Relaxed surfaces of Ni12In10SnBi3 (R3m)

Miller indices refer to the conventional cell with roughly a = 5.3 Å, c = 61.9 Å. A slab's termination, or an adsorbate's site, needn't be the most stable one. Unless it was free, the lattice is the bulk crystal's, which may come from another functional.

A (0001) slab (3 Bi, 10 In, 12 Ni and 1 Sn atoms), relaxed in RPBE with the first 14 atoms held:
26
Lattice="5.2607 0 0 -2.6304 4.5559 0 0 0 32.3921" pbc="T T F"
Bi 0 0 5.987
Bi 2.63 1.519 5.975
Ni 1.314 0.759 8.289
Ni 3.946 0.759 8.289
Ni 2.63 3.038 8.289
In 0 3.037 8.425
In 0 0 10.534
In 2.63 1.519 10.5
Ni 1.325 0.765 12.711
Ni 3.936 0.765 12.711
In 0 3.037 12.728
Ni 2.63 3.026 12.711
In 0 0 14.898
In 2.63 1.519 14.93
Ni 1.303 0.752 17.149
Ni 3.958 0.752 17.149
In 0 3.037 17.141
Ni 2.63 3.052 17.149
In 2.63 1.519 19.347
In 0 0 19.412
Ni 1.347 0.778 21.609
Ni 3.914 0.778 21.609
In 0 3.037 21.559
Ni 2.63 3 21.609
Sn 0 0 23.729
Bi 2.63 1.519 24.035

A (0001) slab with C added as an adsorbate (9 Bi, 1 C, 30 In, 36 Ni and 3 Sn atoms), relaxed in RPBE with the first 42 atoms held:
79
Lattice="0 9.1119 0 -7.8911 4.5559 0 0 0 32.3921" pbc="T T F"
Bi 0 0 5.987
Bi -2.63 1.519 5.975
Bi -2.63 4.556 5.987
Bi -5.261 6.075 5.975
Bi 0 6.075 5.975
Bi -5.261 9.112 5.987
Ni -1.314 0.759 8.289
Ni -2.63 3.038 8.289
Ni -6.577 5.315 8.289
Ni -3.945 5.315 8.289
Ni -1.316 5.315 8.289
Ni -5.261 7.594 8.289
Ni 0 7.594 8.289
Ni -6.575 9.871 8.289
Ni -3.946 9.871 8.289
In -5.261 3.037 8.425
In 0 3.037 8.425
In -2.63 7.593 8.425
In 0 0 10.534
In -2.63 1.519 10.5
In -2.63 4.556 10.534
In -5.261 6.075 10.5
In 0 6.075 10.5
In -5.261 9.112 10.534
Ni -1.325 0.765 12.711
In -5.261 3.037 12.728
Ni -2.63 3.026 12.711
In 0 3.037 12.728
Ni -6.566 5.321 12.711
Ni -3.956 5.321 12.711
Ni -1.305 5.321 12.711
Ni -5.261 7.582 12.711
In -2.63 7.593 12.728
Ni 0 7.582 12.711
Ni -6.586 9.877 12.711
Ni -3.936 9.877 12.711
In 0 0 14.898
In -2.63 1.519 14.93
In -2.63 4.556 14.898
In -5.261 6.075 14.93
In 0 6.075 14.93
In -5.261 9.112 14.898
Ni -6.592 5.306 17.13
Ni -3.929 5.306 17.13
Ni -5.261 7.612 17.13
In -5.261 3.039 17.154
Ni -2.622 3.038 17.16
Ni -1.311 5.308 17.16
In -7.89 7.593 17.154
In -2.631 7.593 17.154
Ni -0.008 7.594 17.16
Ni -6.571 9.878 17.16
Ni -3.95 9.878 17.16
Ni -1.319 9.864 17.16
In -5.26 6.074 19.305
In -2.63 1.519 19.408
In -2.628 4.555 19.393
In 0 6.075 19.408
In -5.261 9.114 19.393
In -0.002 9.111 19.393
In -5.261 12.104 21.549
In -0.039 3.06 21.55
Ni -6.544 5.333 21.618
Ni -3.977 5.333 21.618
Ni -5.261 7.557 21.618
In -2.591 7.616 21.55
Ni -1.295 0.788 21.674
Ni -2.665 3.041 21.674
Ni -1.335 5.344 21.674
Ni -6.59 9.839 21.674
Ni -3.931 9.839 21.674
Ni -7.856 12.153 21.674
C -5.261 6.074 22.775
Sn -7.763 4.631 23.834
Sn -2.758 4.63 23.835
Sn -5.261 8.964 23.835
Bi -2.631 1.519 24.008
Bi 0.001 6.076 24.008
Bi -5.26 6.074 25.062

A (0001) slab with C added as an adsorbate (9 Bi, 1 C, 30 In, 36 Ni and 3 Sn atoms), relaxed in RPBE with the first 42 atoms held:
79
Lattice="0 9.1119 0 -7.8911 4.5559 0 0 0 32.3921" pbc="T T F"
Bi 0 0 5.987
Bi -2.63 1.519 5.975
Bi -2.63 4.556 5.987
Bi -5.261 6.075 5.975
Bi 0 6.075 5.975
Bi -5.261 9.112 5.987
Ni -1.314 0.759 8.289
Ni -2.63 3.038 8.289
Ni -6.577 5.315 8.289
Ni -3.945 5.315 8.289
Ni -1.316 5.315 8.289
Ni -5.261 7.594 8.289
Ni 0 7.594 8.289
Ni -6.575 9.871 8.289
Ni -3.946 9.871 8.289
In -5.261 3.037 8.425
In 0 3.037 8.425
In -2.63 7.593 8.425
In 0 0 10.534
In -2.63 1.519 10.5
In -2.63 4.556 10.534
In -5.261 6.075 10.5
In 0 6.075 10.5
In -5.261 9.112 10.534
Ni -1.325 0.765 12.711
In -5.261 3.037 12.728
Ni -2.63 3.026 12.711
In 0 3.037 12.728
Ni -6.566 5.321 12.711
Ni -3.956 5.321 12.711
Ni -1.305 5.321 12.711
Ni -5.261 7.582 12.711
In -2.63 7.593 12.728
Ni 0 7.582 12.711
Ni -6.586 9.877 12.711
Ni -3.936 9.877 12.711
In 0 0 14.898
In -2.63 1.519 14.93
In -2.63 4.556 14.898
In -5.261 6.075 14.93
In 0 6.075 14.93
In -5.261 9.112 14.898
Ni -1.31 0.756 17.145
In -5.26 3.037 17.147
In 0 3.038 17.147
Ni -6.581 5.312 17.145
In -2.631 7.593 17.147
Ni 0 7.599 17.145
Ni -2.632 3.051 17.155
Ni -3.933 5.31 17.155
Ni -1.327 5.307 17.155
Ni -5.259 7.607 17.155
Ni -6.565 9.863 17.155
Ni -3.959 9.866 17.155
In 0 0 19.373
In -2.62 1.513 19.357
In -2.63 4.556 19.413
In -5.271 6.069 19.357
In 0 6.086 19.357
In -5.261 9.112 19.413
In -5.23 3.019 21.537
In 0 3.073 21.537
In -2.661 7.575 21.537
Ni -2.605 2.999 21.615
Ni -3.991 5.312 21.615
Ni -1.295 5.356 21.615
Ni -5.286 7.555 21.615
Ni -6.596 9.912 21.615
Ni -3.9 9.868 21.615
Ni -1.3 0.751 21.715
Ni -6.591 5.306 21.715
Ni 0 7.611 21.715
C 0 0 22.83
Sn -2.63 4.556 23.772
Sn -5.261 9.112 23.772
Bi -2.626 1.516 24.021
Bi -5.265 6.072 24.021
Bi 0 6.08 24.021
Sn 0 0 25.015

A (0001) slab (9 Bi, 30 In, 36 Ni and 3 Sn atoms), relaxed in RPBE with the first 42 atoms held:
78
Lattice="0 9.1119 0 -7.8911 4.5559 0 0 0 32.3921" pbc="T T F"
Bi 0 0 5.987
Bi -2.63 1.519 5.975
Bi -2.63 4.556 5.987
Bi -5.261 6.075 5.975
Bi 0 6.075 5.975
Bi -5.261 9.112 5.987
Ni -1.314 0.759 8.289
Ni -2.63 3.038 8.289
Ni -6.577 5.315 8.289
Ni -3.945 5.315 8.289
Ni -1.316 5.315 8.289
Ni -5.261 7.594 8.289
Ni 0 7.594 8.289
Ni -6.575 9.871 8.289
Ni -3.946 9.871 8.289
In -5.261 3.037 8.425
In 0 3.037 8.425
In -2.63 7.593 8.425
In 0 0 10.534
In -2.63 1.519 10.5
In -2.63 4.556 10.534
In -5.261 6.075 10.5
In 0 6.075 10.5
In -5.261 9.112 10.534
Ni -1.325 0.765 12.711
In -5.261 3.037 12.728
Ni -2.63 3.026 12.711
In 0 3.037 12.728
Ni -6.566 5.321 12.711
Ni -3.956 5.321 12.711
Ni -1.305 5.321 12.711
Ni -5.261 7.582 12.711
In -2.63 7.593 12.728
Ni 0 7.582 12.711
Ni -6.586 9.877 12.711
Ni -3.936 9.877 12.711
In 0 0 14.898
In -2.63 1.519 14.93
In -2.63 4.556 14.898
In -5.261 6.075 14.93
In 0 6.075 14.93
In -5.261 9.112 14.898
In -5.261 3.037 17.148
In 0 3.037 17.148
In -2.63 7.593 17.148
Ni -1.302 0.752 17.156
Ni -2.631 3.053 17.157
Ni -6.589 5.308 17.157
Ni -3.933 5.308 17.157
Ni -1.328 5.308 17.157
Ni -5.261 7.608 17.157
Ni 0 7.609 17.157
Ni -6.563 9.863 17.157
Ni -3.959 9.863 17.157
In 0 0 19.423
In -2.63 1.519 19.354
In -2.631 4.556 19.423
In -5.26 6.074 19.355
In 0 6.075 19.354
In -5.261 9.111 19.423
Ni -1.348 0.779 21.626
In -5.261 3.037 21.579
Ni -2.631 2.999 21.626
In 0 3.037 21.579
Ni -6.541 5.335 21.628
Ni -3.98 5.335 21.629
Ni -1.282 5.335 21.626
Ni -5.261 7.553 21.628
In -2.63 7.593 21.579
Ni 0.001 7.555 21.626
Ni -6.609 9.89 21.626
Ni -3.912 9.89 21.626
Sn 0.001 0.001 23.742
Sn -2.63 4.556 23.742
Sn -5.261 9.111 23.742
Bi -2.631 1.519 24.063
Bi -5.26 6.074 24.075
Bi 0.001 6.076 24.063

A (0001) slab with CH3 added as an adsorbate (9 Bi, 1 C, 3 H, 30 In, 36 Ni and 3 Sn atoms), relaxed in RPBE with the first 42 atoms held:
82
Lattice="0 9.1119 0 -7.8911 4.5559 0 0 0 32.3921" pbc="T T F"
Bi 0 0 5.987
Bi -2.63 1.519 5.975
Bi -2.63 4.556 5.987
Bi -5.261 6.075 5.975
Bi 0 6.075 5.975
Bi -5.261 9.112 5.987
Ni -1.314 0.759 8.289
Ni -2.63 3.038 8.289
Ni -6.577 5.315 8.289
Ni -3.945 5.315 8.289
Ni -1.316 5.315 8.289
Ni -5.261 7.594 8.289
Ni 0 7.594 8.289
Ni -6.575 9.871 8.289
Ni -3.946 9.871 8.289
In -5.261 3.037 8.425
In 0 3.037 8.425
In -2.63 7.593 8.425
In 0 0 10.534
In -2.63 1.519 10.5
In -2.63 4.556 10.534
In -5.261 6.075 10.5
In 0 6.075 10.5
In -5.261 9.112 10.534
Ni -1.325 0.765 12.711
In -5.261 3.037 12.728
Ni -2.63 3.026 12.711
In 0 3.037 12.728
Ni -6.566 5.321 12.711
Ni -3.956 5.321 12.711
Ni -1.305 5.321 12.711
Ni -5.261 7.582 12.711
In -2.63 7.593 12.728
Ni 0 7.582 12.711
Ni -6.586 9.877 12.711
Ni -3.936 9.877 12.711
In 0 0 14.898
In -2.63 1.519 14.93
In -2.63 4.556 14.898
In -5.261 6.075 14.93
In 0 6.075 14.93
In -5.261 9.112 14.898
In -5.259 3.036 17.145
In 0 3.039 17.145
In -2.632 7.592 17.145
Ni -1.298 0.75 17.164
Ni -2.626 3.048 17.15
Ni -6.593 5.305 17.164
Ni -3.938 5.306 17.15
Ni -1.327 5.314 17.15
Ni -5.265 7.604 17.15
Ni 0 7.613 17.164
Ni -6.564 9.869 17.15
Ni -3.953 9.862 17.15
In -2.618 1.512 19.357
In -2.63 4.556 19.396
In -5.273 6.068 19.357
In 0 6.088 19.357
In -5.261 9.112 19.396
In 0 0 19.453
In -5.265 3.039 21.542
In 0 3.033 21.542
In -2.627 7.595 21.542
Ni -2.641 3.009 21.586
Ni -3.965 5.338 21.586
Ni -1.286 5.32 21.586
Ni -5.25 7.565 21.586
Ni -6.606 9.876 21.586
Ni -3.926 9.895 21.586
Ni -1.342 0.775 21.7
Ni -6.549 5.331 21.7
Ni 0 7.562 21.7
Sn -2.63 4.556 23.714
Sn -5.261 9.112 23.714
Sn 0 0 23.8
Bi -2.692 1.555 24
Bi -0.001 6.003 24
Bi -5.199 6.11 24
C 0 0 26.038
H 0 1.039 26.389
H -6.991 4.037 26.389
H -0.9 8.592 26.389
